Relaxed surfaces of Hf7Ta2C6Te3 (P63/mcm)

Miller indices refer to the conventional cell with roughly a = 5.9 Å, c = 18.2 Å. A slab's termination, or an adsorbate's site, needn't be the most stable one. Unless it was free, the lattice is the bulk crystal's, which may come from another functional.

A (0001) slab (24 C, 28 Hf, 8 Ta and 12 Te atoms), relaxed in r2SCAN with the first 42 atoms held:
72
Lattice="5.9246 0 0 0 10.2618 0 0 0 33.2138" pbc="T T F"
Hf 0 0 12.053
Ta 2.962 1.71 12.053
Ta 0 3.421 12.053
Hf 2.962 5.131 12.053
Ta 0 6.841 12.053
Ta 2.962 8.551 12.053
C 3.937 0 13.341
C 0.994 1.721 13.341
C 3.956 3.41 13.341
C 0.975 5.131 13.341
C 3.956 6.852 13.341
C 0.994 8.541 13.341
Hf 1.973 0 14.423
Hf 4.938 1.708 14.423
Hf 1.976 3.423 14.423
Hf 4.935 5.131 14.423
Hf 1.976 6.839 14.423
Hf 4.938 8.553 14.423
Te 0 0 16.607
Te 2.962 1.71 16.607
Te 0 3.421 16.607
Te 2.962 5.131 16.607
Te 0 6.841 16.607
Te 2.962 8.551 16.607
Hf 1.973 0 18.791
Hf 4.938 1.708 18.791
Hf 1.976 3.423 18.791
Hf 4.935 5.131 18.791
Hf 1.976 6.839 18.791
Hf 4.938 8.553 18.791
C 3.937 0 19.873
C 0.994 1.721 19.873
C 3.956 3.41 19.873
C 0.975 5.131 19.873
C 3.956 6.852 19.873
C 0.994 8.541 19.873
Hf 0 0 21.16
Ta 2.962 1.71 21.16
Ta 0 3.421 21.16
Hf 2.962 5.131 21.16
Ta 0 6.841 21.16
Ta 2.962 8.551 21.16
Te 2.874 1.886 7.49
Te 5.179 5.131 7.479
Te 2.873 8.375 7.491
Hf 3.944 0 9.61
Hf 1.02 1.691 9.662
Hf 3.947 3.443 9.653
Hf 0.951 5.131 9.71
Hf 3.947 6.82 9.653
Hf 1.019 8.571 9.662
C 2.009 0.001 10.726
C 4.916 1.743 10.724
C 1.956 3.385 10.746
C 1.957 6.877 10.746
C 4.916 8.519 10.724
C 4.985 5.131 10.837
C 1.997 3.4 22.383
C 1.973 0.021 22.498
C 4.908 1.695 22.477
C 4.94 5.153 22.474
C 1.95 6.833 22.493
C 4.949 8.535 22.489
Hf 3.9 3.422 23.506
Hf 0.977 1.722 23.559
Hf 0.989 5.115 23.561
Hf 3.978 6.854 23.555
Hf 0.979 8.556 23.605
Hf 3.98 10.237 23.556
Te 5.833 0.164 25.734
Te 2.191 3.395 25.739
Te 5.836 6.657 25.725

A (11-22) slab (48 C, 56 Hf, 16 Ta and 24 Te atoms), relaxed in r2SCAN with the first 60 atoms held:
144
Lattice="10.2618 0 0 0 19.1531 0 0 0 28.675" pbc="T T F"
Hf 0 9.691 11.786
Hf 3.423 9.692 11.783
Hf 6.839 9.692 11.783
C 1.721 8.359 12.382
C 5.131 8.353 12.4
C 8.541 8.359 12.382
Hf 0 18.963 12.721
Hf 3.423 18.962 12.724
Hf 6.839 18.962 12.724
Hf 0 6.828 12.929
Ta 3.421 6.828 12.929
Ta 6.841 6.828 12.929
Ta 1.71 16.404 12.929
Hf 5.131 16.404 12.929
Ta 8.551 16.404 12.929
Hf 0 13.845 13.137
Hf 3.423 13.846 13.134
Hf 6.839 13.846 13.134
C 1.721 5.296 13.476
C 5.131 5.302 13.458
C 8.541 5.296 13.476
Hf 0 3.964 14.072
Hf 3.423 3.963 14.075
Hf 6.839 3.963 14.075
Te 1.71 1.581 14.337
Te 5.131 1.581 14.337
Te 8.551 1.581 14.337
Te 0 11.158 14.337
Te 3.421 11.158 14.337
Te 6.841 11.158 14.337
C 0 17.327 14.254
C 3.41 17.321 14.272
C 6.852 17.321 14.272
C 1.721 14.571 14.403
C 5.131 14.565 14.421
C 8.541 14.571 14.403
Hf 1.708 8.775 14.6
Hf 5.131 8.774 14.603
Hf 8.553 8.775 14.6
C 0 7.437 15.217
C 3.41 7.443 15.199
C 6.852 7.443 15.199
Hf 1.708 18.046 15.541
Hf 5.131 18.047 15.538
Hf 8.553 18.046 15.541
Ta 1.71 5.911 15.746
Hf 5.131 5.911 15.746
Ta 8.551 5.911 15.746
Hf 0 15.488 15.746
Ta 3.421 15.488 15.746
Ta 6.841 15.488 15.746
Hf 1.708 12.93 15.951
Hf 5.131 12.929 15.954
Hf 8.553 12.93 15.951
C 0 4.386 16.275
C 3.41 4.38 16.293
C 6.852 4.38 16.293
Hf 1.708 3.047 16.892
Hf 5.131 3.048 16.889
Hf 8.553 3.047 16.892
Te 0 11.127 6.762
Hf 3.447 15.878 7.807
Hf 6.815 15.878 7.807
Hf 0 15.553 7.918
Te 3.22 13.115 8.122
Te 7.042 13.115 8.122
Hf 1.607 10.292 8.945
Hf 8.655 10.292 8.945
C 1.711 16.51 8.898
C 8.55 16.51 8.898
C 5.131 16.583 8.948
Hf 5.131 10.397 9.102
C 3.409 9.11 9.523
C 6.853 9.11 9.523
C 0 8.986 9.608
Hf 5.131 14.645 10.25
Hf 5.131 7.623 10.301
Hf 1.669 14.684 10.315
Hf 8.593 14.684 10.315
Hf 0 17.284 10.336
Ta 1.69 7.67 10.393
Ta 8.571 7.67 10.393
Ta 3.423 17.158 10.413
Ta 6.839 17.158 10.413
C 3.404 6.146 10.732
C 6.858 6.146 10.732
C 0 6.16 10.702
Te 0 2.496 11.145
Te 3.414 2.51 11.132
Te 6.848 2.51 11.132
Hf 1.702 4.828 11.285
Hf 5.131 4.816 11.286
Hf 8.56 4.828 11.285
Te 1.686 12.008 11.254
Te 8.575 12.008 11.254
Te 5.131 12.036 11.356
C 1.738 18.2 11.545
C 5.131 18.203 11.512
C 8.524 18.2 11.545
C 3.409 15.438 11.629
C 6.852 15.438 11.629
C 0 15.482 11.642
C 5.131 16.41 17.033
C 1.722 16.454 17.046
C 8.54 16.454 17.046
C 3.393 13.692 17.13
C 6.869 13.692 17.13
C 0 13.689 17.163
Te 0 0.703 17.319
Te 3.444 0.73 17.421
Te 6.817 0.73 17.421
Hf 0 7.923 17.389
Hf 3.429 7.911 17.39
Hf 6.833 7.911 17.39
Te 1.717 10.228 17.543
Te 5.131 10.243 17.53
Te 8.545 10.228 17.543
C 1.727 6.593 17.943
C 8.535 6.593 17.943
C 5.131 6.578 17.973
Ta 3.44 5.069 18.282
Ta 6.821 5.069 18.282
Hf 5.131 14.608 18.339
Ta 1.708 14.734 18.262
Ta 8.554 14.734 18.262
Hf 0 5.116 18.374
Hf 0 17.247 18.425
Hf 3.462 17.208 18.36
Hf 6.8 17.208 18.36
C 5.131 3.753 19.067
C 1.722 3.628 19.152
C 8.54 3.628 19.152
Hf 0 2.341 19.573
Hf 3.524 2.447 19.73
Hf 6.737 2.447 19.73
C 0 15.309 19.727
C 3.419 15.382 19.777
C 6.842 15.382 19.777
Te 1.911 18.776 20.553
Te 8.35 18.776 20.553
Hf 5.131 16.339 20.757
Hf 1.684 16.014 20.868
Hf 8.577 16.014 20.868
Te 5.131 1.612 21.913

A (11-20) slab (48 C, 56 Hf, 16 Ta and 24 Te atoms), relaxed in r2SCAN with the first 72 atoms held:
144
Lattice="10.2618 0 0 0 18.2138 0 0 0 29.8116" pbc="T T F"
Hf 1.708 2.369 12.438
Hf 5.131 2.369 12.435
Hf 8.553 2.369 12.438
Hf 1.708 6.738 12.438
Hf 5.131 6.738 12.435
Hf 8.553 6.738 12.438
C 1.721 10.394 12.431
C 5.131 10.394 12.45
C 8.541 10.394 12.431
C 1.721 16.927 12.431
C 5.131 16.927 12.45
C 8.541 16.927 12.431
Hf 0 0 13.425
Ta 3.421 0 13.425
Ta 6.841 0 13.425
Te 0 4.553 13.425
Te 3.421 4.553 13.425
Te 6.841 4.553 13.425
Hf 0 9.107 13.425
Ta 3.421 9.107 13.425
Ta 6.841 9.107 13.425
Te 0 13.66 13.425
Te 3.421 13.66 13.425
Te 6.841 13.66 13.425
C 1.721 1.287 14.418
C 5.131 1.287 14.4
C 8.541 1.287 14.418
C 1.721 7.82 14.418
C 5.131 7.82 14.4
C 8.541 7.82 14.418
Hf 1.708 11.476 14.411
Hf 5.131 11.476 14.414
Hf 8.553 11.476 14.411
Hf 1.708 15.845 14.411
Hf 5.131 15.845 14.414
Hf 8.553 15.845 14.411
Hf 0 2.369 15.397
Hf 3.423 2.369 15.401
Hf 6.839 2.369 15.401
Hf 0 6.738 15.397
Hf 3.423 6.738 15.401
Hf 6.839 6.738 15.401
C 0 10.394 15.412
C 3.41 10.394 15.393
C 6.852 10.394 15.393
C 0 16.927 15.412
C 3.41 16.927 15.393
C 6.852 16.927 15.393
Ta 1.71 0 16.387
Hf 5.131 0 16.387
Ta 8.551 0 16.387
Te 1.71 4.553 16.387
Te 5.131 4.553 16.387
Te 8.551 4.553 16.387
Ta 1.71 9.107 16.387
Hf 5.131 9.107 16.387
Ta 8.551 9.107 16.387
Te 1.71 13.66 16.387
Te 5.131 13.66 16.387
Te 8.551 13.66 16.387
C 0 1.287 17.362
C 3.41 1.287 17.381
C 6.852 1.287 17.381
C 0 7.82 17.362
C 3.41 7.82 17.381
C 6.852 7.82 17.381
Hf 0 11.476 17.377
Hf 3.423 11.476 17.373
Hf 6.839 11.476 17.373
Hf 0 15.845 17.377
Hf 3.423 15.845 17.373
Hf 6.839 15.845 17.373
Te 0 13.66 7.075
Te 3.415 13.66 7.079
Te 6.847 13.66 7.079
Hf 1.68 11.473 8.688
Hf 5.131 11.504 8.7
Hf 8.581 11.473 8.688
Hf 1.68 15.847 8.688
Hf 5.131 15.817 8.7
Hf 8.581 15.847 8.688
C 0 10.263 9.508
C 3.387 10.319 9.498
C 6.875 10.319 9.498
C 3.387 17.002 9.498
C 6.875 17.002 9.498
C 0 17.058 9.508
Te 1.716 13.66 10.386
Te 5.131 13.66 10.402
Te 8.546 13.66 10.386
Hf 5.131 9.136 10.632
Hf 5.131 18.185 10.632
Ta 1.684 9.216 10.698
Ta 8.578 9.216 10.698
Ta 1.684 18.105 10.698
Ta 8.578 18.105 10.698
C 0 1.299 11.475
C 3.4 1.304 11.511
C 6.862 1.304 11.511
C 0 7.808 11.475
C 3.4 7.803 11.511
C 6.862 7.803 11.511
Hf 3.442 11.544 11.487
Hf 6.819 11.544 11.487
Hf 0 11.567 11.484
Hf 0 15.754 11.484
Hf 3.442 15.776 11.487
Hf 6.819 15.776 11.487
Hf 1.688 2.437 18.325
Hf 8.573 2.437 18.325
Hf 5.131 2.46 18.328
Hf 5.131 6.647 18.328
Hf 1.688 6.669 18.325
Hf 8.573 6.669 18.325
C 1.731 10.411 18.301
C 5.131 10.405 18.337
C 8.531 10.411 18.301
C 1.731 16.91 18.301
C 5.131 16.915 18.337
C 8.531 16.91 18.301
Ta 3.447 0.109 19.113
Ta 6.815 0.109 19.113
Ta 3.447 8.998 19.113
Ta 6.815 8.998 19.113
Hf 0 0.029 19.18
Hf 0 9.078 19.18
Te 0 4.553 19.41
Te 3.415 4.553 19.426
Te 6.847 4.553 19.426
C 1.744 1.212 20.314
C 5.131 1.156 20.303
C 8.518 1.212 20.314
C 1.744 7.895 20.314
C 8.518 7.895 20.314
C 5.131 7.951 20.303
Hf 0 2.397 21.111
Hf 3.451 2.366 21.123
Hf 6.811 2.366 21.123
Hf 0 6.71 21.111
Hf 3.451 6.741 21.123
Hf 6.811 6.741 21.123
Te 1.716 4.553 22.732
Te 5.131 4.553 22.736
Te 8.546 4.553 22.732

A (11-23) slab (48 C, 56 Hf, 16 Ta and 24 Te atoms), relaxed in r2SCAN with the first 69 atoms held:
144
Lattice="10.2618 0 0 5.1309 20.2662 0 0 0 28.6165" pbc="T T F"
C 5.131 17.098 11.755
C 8.541 17.09 11.772
C 11.983 17.09 11.772
C 1.721 3.994 11.975
C 5.131 4.002 11.958
C 8.541 3.994 11.975
Te 1.71 0.195 12.312
Te 5.131 0.195 12.312
Te 8.551 0.195 12.312
Hf 3.423 2.591 12.383
Hf 6.839 2.591 12.383
Hf 10.262 2.592 12.38
Hf 3.423 12.509 12.825
Hf 6.839 12.509 12.825
Hf 10.262 12.507 12.828
Hf 5.131 15.07 12.977
Ta 8.551 15.07 12.977
Ta 11.972 15.07 12.977
Hf 6.839 17.632 13.13
Hf 10.262 17.633 13.126
Hf 13.684 17.632 13.13
Hf 5.131 7.282 13.574
Hf 8.553 7.283 13.571
Hf 11.97 7.283 13.571
Te 3.421 9.679 13.643
Te 6.841 9.679 13.643
Te 10.262 9.679 13.643
C 3.41 5.88 13.98
C 6.852 5.88 13.98
C 10.262 5.872 13.996
C 5.131 13.042 14.199
C 8.541 13.05 14.182
C 11.983 13.05 14.182
Ta 1.71 4.288 14.308
Hf 5.131 4.288 14.308
Ta 8.551 4.288 14.308
C 6.852 15.791 14.435
C 10.262 15.799 14.418
C 13.672 15.791 14.435
C 3.41 2.695 14.637
C 6.852 2.695 14.637
C 10.262 2.703 14.62
Hf 1.708 1.292 15.045
Hf 5.131 1.293 15.042
Hf 8.553 1.292 15.045
Te 5.131 19.162 14.974
Te 8.551 19.162 14.974
Te 11.972 19.162 14.974
Hf 5.131 11.208 15.49
Hf 8.553 11.209 15.487
Hf 11.97 11.209 15.487
Ta 6.841 13.771 15.639
Hf 10.262 13.771 15.639
Ta 13.682 13.771 15.639
Hf 5.131 16.334 15.789
Hf 8.553 16.333 15.792
Hf 11.97 16.333 15.792
Hf 3.423 5.984 16.234
Hf 6.839 5.984 16.234
Hf 10.262 5.983 16.237
Te 5.131 8.38 16.305
Te 8.551 8.38 16.305
Te 11.972 8.38 16.305
C 1.721 4.581 16.642
C 8.541 4.581 16.642
C 5.131 4.573 16.659
C 3.41 11.751 16.844
C 6.852 11.751 16.844
C 10.262 11.743 16.861
Te 5.173 12.938 6.928
Hf 10.286 14.928 7.917
Hf 6.79 15.014 7.894
Hf 13.73 14.954 7.899
C 8.579 15.678 9.008
C 11.974 15.604 9.057
C 5.12 15.751 9.076
Te 11.991 10.187 9.395
Hf 5.134 13.683 10.117
Hf 11.95 13.551 10.172
Hf 8.573 13.719 10.178
Hf 10.283 16.263 10.541
Te 5.057 10.931 10.604
Te 8.637 10.949 10.566
Ta 6.838 16.196 10.594
Ta 13.666 16.164 10.591
Hf 3.401 8.458 11.012
Hf 10.322 8.494 11.042
Hf 6.818 8.458 11.098
C 5.124 7.047 11.257
C 8.544 7.116 11.274
C 12.008 7.064 11.334
C 6.842 14.306 11.565
C 10.269 14.3 11.568
C 13.674 14.29 11.561
Hf 10.261 5.509 11.785
Ta 3.447 5.54 11.883
Ta 6.814 5.542 11.881
Ta 3.417 2.97 16.893
Ta 6.842 2.967 16.898
Hf 10.27 3.012 16.872
C 5.129 14.497 17.041
C 8.542 14.535 17.064
C 11.985 14.538 17.061
C 1.729 1.422 17.243
C 8.532 1.422 17.243
C 5.132 1.44 17.258
Hf 5.126 20.236 17.588
Hf 8.598 20.212 17.646
Hf 11.927 20.213 17.643
Te 10.261 17.845 17.797
Te 6.819 17.867 17.876
Te 13.704 17.869 17.876
Ta 8.548 12.651 18.041
Ta 11.974 12.654 18.043
Hf 5.132 12.527 18.113
Hf 6.799 15.099 18.465
Hf 10.27 15.118 18.529
Hf 13.724 15.099 18.467
Hf 5.078 4.666 18.869
Hf 8.611 4.665 18.873
Hf 1.704 4.755 18.872
C 3.393 3.31 19.176
C 10.264 3.289 19.191
Ta 8.55 1.746 19.307
Ta 1.7 1.777 19.296
C 6.859 3.345 19.251
Hf 5.144 1.78 19.439
Te 3.619 6.917 19.433
Te 10.067 6.927 19.445
C 10.261 13.047 19.578
C 6.839 13.12 19.647
C 3.425 13.12 19.65
C 10.258 0.344 19.862
C 3.398 0.229 19.977
C 6.859 0.218 19.982
Hf 10.262 19.16 20.24
Hf 13.782 19.236 20.381
Hf 6.733 19.253 20.378
Hf 5.134 13.95 20.737
Hf 8.578 13.576 20.803
Hf 11.945 13.589 20.799
Te 8.342 16.353 20.851
Te 12.167 16.372 20.854
Te 5.136 18.162 22.454

A (11-21) slab (48 C, 56 Hf, 16 Ta and 24 Te atoms), relaxed in r2SCAN with the first 81 atoms held:
144
Lattice="10.2618 0 0 5.1309 18.4531 0 0 0 29.7573" pbc="T T F"
C 10.262 7.086 12.048
Te 5.131 13.008 12.024
Te 8.551 13.008 12.024
Te 11.972 13.008 12.024
C 3.41 7.083 12.067
C 6.852 7.083 12.067
Hf 1.708 1.546 12.161
Hf 5.131 1.546 12.158
Hf 8.553 1.546 12.161
Hf 3.423 10.693 12.646
Hf 6.839 10.693 12.646
Hf 10.262 10.693 12.65
Hf 5.131 17.502 12.755
Ta 8.551 17.502 12.755
Ta 11.972 17.502 12.755
Hf 1.708 5.858 12.863
Hf 5.131 5.858 12.859
Hf 8.553 5.858 12.863
Hf 6.839 15.005 13.348
Hf 13.684 15.005 13.348
C 8.541 9.468 13.442
C 11.983 9.468 13.442
Hf 10.262 15.005 13.351
Te 3.421 3.543 13.486
Te 6.841 3.543 13.486
Te 10.262 3.543 13.486
C 5.131 9.465 13.461
C 1.721 0.16 13.942
C 5.131 0.163 13.924
C 8.541 0.16 13.942
Ta 3.421 8.038 14.217
Ta 6.841 8.038 14.217
Hf 10.262 8.038 14.217
C 5.131 15.912 14.51
C 8.541 15.915 14.491
C 11.983 15.915 14.491
Te 6.841 12.532 14.948
Te 10.262 12.532 14.948
Te 13.682 12.532 14.948
C 5.131 6.611 14.972
C 8.541 6.608 14.991
C 11.983 6.608 14.991
Hf 3.423 1.07 15.085
Hf 6.839 1.07 15.085
Hf 10.262 1.071 15.082
Hf 5.131 10.217 15.574
Hf 8.553 10.218 15.57
Hf 11.97 10.218 15.57
Ta 6.841 17.026 15.679
Hf 10.262 17.026 15.679
Ta 13.682 17.026 15.679
Hf 3.423 5.382 15.787
Hf 6.839 5.382 15.787
Hf 10.262 5.383 15.783
Hf 5.131 14.529 16.275
Hf 8.553 14.53 16.272
Hf 11.97 14.53 16.272
Te 1.71 3.068 16.409
Te 5.131 3.068 16.409
Te 8.551 3.068 16.409
C 3.41 8.992 16.366
C 6.852 8.992 16.366
C 10.262 8.989 16.385
C 5.131 18.14 16.848
C 8.541 18.137 16.866
C 11.983 18.137 16.866
Hf 5.131 7.562 17.14
Ta 8.551 7.562 17.14
Ta 11.972 7.562 17.14
C 6.852 15.44 17.415
C 10.262 15.437 17.433
C 13.672 15.44 17.415
C 3.41 6.132 17.915
C 6.852 6.132 17.915
C 10.262 6.135 17.896
Te 5.131 12.057 17.871
Te 8.551 12.057 17.871
Te 11.972 12.057 17.871
Hf 1.708 0.594 18.009
Hf 5.131 0.595 18.006
Hf 8.553 0.594 18.009
Te 10.262 12.056 7.685
Hf 6.796 16.134 7.813
Hf 13.726 16.135 7.813
Hf 10.262 15.668 8.005
Te 6.973 13.463 8.636
Te 13.55 13.464 8.635
C 8.557 16.909 8.763
C 11.966 16.909 8.763
C 5.131 17.08 8.806
Hf 8.636 11.046 9.853
Hf 11.888 11.046 9.853
Hf 5.132 11.126 9.935
Hf 10.262 17.937 10.036
Ta 6.832 17.86 10.146
Ta 13.692 17.86 10.146
Hf 5.131 15.341 10.399
C 3.397 9.87 10.495
C 6.865 9.869 10.496
Hf 8.581 15.382 10.476
Hf 11.943 15.382 10.476
C 10.262 9.759 10.557
C 3.402 0.647 11.085
C 6.86 0.647 11.085
C 10.262 0.649 11.064
Hf 5.131 8.491 11.452
Ta 8.565 8.541 11.537
Ta 11.958 8.541 11.537
C 6.855 16.364 11.63
C 10.262 16.4 11.636
C 13.669 16.364 11.63
Ta 8.571 16.654 18.392
Ta 11.952 16.655 18.392
Hf 3.427 9.766 18.465
Hf 6.834 9.766 18.465
Hf 10.262 9.778 18.456
Hf 5.131 16.578 18.458
Hf 1.688 4.837 18.658
Hf 5.131 4.814 18.655
Hf 8.573 4.837 18.658
C 8.532 8.539 19.21
C 11.991 8.539 19.21
C 5.131 8.524 19.256
Te 3.418 2.553 19.401
Te 6.844 2.553 19.401
Te 10.262 2.555 19.383
Ta 3.453 7.023 19.804
Ta 6.808 7.023 19.804
C 10.262 17.508 19.761
C 6.867 17.579 19.786
C 13.657 17.579 19.787
Hf 10.262 7.102 19.881
Hf 3.456 0.124 20.748
Hf 6.806 0.124 20.748
Hf 10.262 0.167 20.753
C 1.746 5.736 20.807
C 8.516 5.736 20.807
C 5.131 5.783 20.802
Hf 3.445 4.448 21.421
Hf 6.816 4.448 21.421
Hf 10.262 4.428 21.402
Te 5.131 2.045 22.675
Te 1.716 2.104 22.679
Te 8.547 2.103 22.68

A (10-12) slab (36 C, 42 Hf, 12 Ta and 18 Te atoms), relaxed in r2SCAN:
108
Lattice="5.9246 0 0 0 20.9056 0 0 0 28.4107" pbc="T T F"
Te 5.851 15.547 7.496
Te 2.949 5.299 7.573
Hf 5.773 20.8 7.772
Hf 0.94 18.053 7.947
Hf 2.111 7.88 8.045
C 3.976 0.864 8.36
C 5.094 11.313 8.462
C 4.989 18.943 8.523
Hf 2.143 1.885 8.666
C 3.942 8.439 8.72
Hf 0.944 12.267 8.725
Ta 3.108 19.991 9.221
Te 0.033 3.967 9.251
Ta 5.703 9.541 9.32
Te 2.937 14.483 9.302
Hf 4.055 17.125 9.295
Hf 4.881 6.629 9.383
C 1.035 0.25 9.657
C 1.864 10.614 9.682
C 2.012 18.059 9.848
C 0.961 7.605 9.912
Hf 3.812 11.668 10.091
Hf 5.005 1.287 10.259
Ta 0.059 19.244 10.591
Ta 2.943 8.753 10.707
Hf 1.047 16.283 10.726
Hf 1.92 5.829 10.781
Te 5.887 13.584 11.013
Te 2.975 3.167 11.064
C 4.865 9.889 11.245
C 3.994 20.34 11.177
C 4.979 17.22 11.303
C 3.917 6.759 11.382
Hf 1.999 0.413 11.706
Hf 0.926 10.842 11.782
Hf 2.984 18.38 11.982
Hf 5.908 7.931 12.052
Hf 3.927 15.458 12.192
Hf 4.95 5.018 12.277
Te 2.922 12.762 12.639
Te 0.05 2.339 12.695
C 1.93 9.051 12.724
C 1.027 19.489 12.655
C 0.999 5.954 12.845
C 1.966 16.396 12.766
Hf 3.914 10.012 13.238
Hf 4.967 20.457 13.167
Ta 0.01 17.543 13.437
Ta 2.944 7.103 13.52
Hf 0.952 14.621 13.7
Hf 2.011 4.19 13.781
C 3.991 18.654 14.12
Te 3.014 1.449 14.205
C 4.898 8.213 14.199
Te 5.87 11.901 14.205
C 4.898 15.589 14.211
C 3.991 5.148 14.29
Hf 2.011 19.613 14.629
Hf 0.952 9.181 14.711
Ta 2.944 16.7 14.891
Ta 0.01 6.259 14.974
Hf 4.967 3.346 15.244
Hf 3.914 13.791 15.172
C 1.966 7.407 15.645
C 0.999 17.849 15.565
Te 0.05 0.558 15.716
C 1.93 14.752 15.686
C 1.027 4.314 15.756
Te 2.922 11.04 15.771
Hf 4.95 18.785 16.134
Hf 3.927 8.345 16.218
Hf 2.984 5.423 16.428
Hf 5.908 15.872 16.358
Hf 0.926 12.96 16.629
Hf 1.999 2.484 16.704
C 3.917 17.044 17.029
C 4.979 6.582 17.107
C 3.994 3.462 17.234
C 4.865 13.913 17.166
Te 2.975 20.636 17.346
Te 5.887 10.219 17.397
Hf 1.92 17.973 17.63
Hf 1.047 7.52 17.685
Ta 2.943 15.049 17.703
Ta 0.059 4.559 17.819
Hf 5.005 1.61 18.152
Hf 3.812 12.135 18.32
C 0.961 16.198 18.498
C 2.012 5.744 18.563
C 1.864 13.188 18.728
C 1.035 2.647 18.753
Hf 4.881 17.174 19.027
Hf 4.055 6.678 19.116
Te 2.937 9.32 19.109
Ta 5.703 14.262 19.09
Ta 3.108 3.811 19.19
Te 0.033 19.835 19.16
Hf 2.143 1.013 19.745
Hf 0.944 11.536 19.686
C 3.942 15.364 19.69
C 4.989 4.859 19.888
C 5.094 12.49 19.949
C 3.976 2.033 20.05
Hf 2.111 15.922 20.366
Hf 0.94 5.75 20.463
Hf 5.773 3.003 20.639
Te 2.949 18.503 20.838
Te 5.851 8.256 20.915
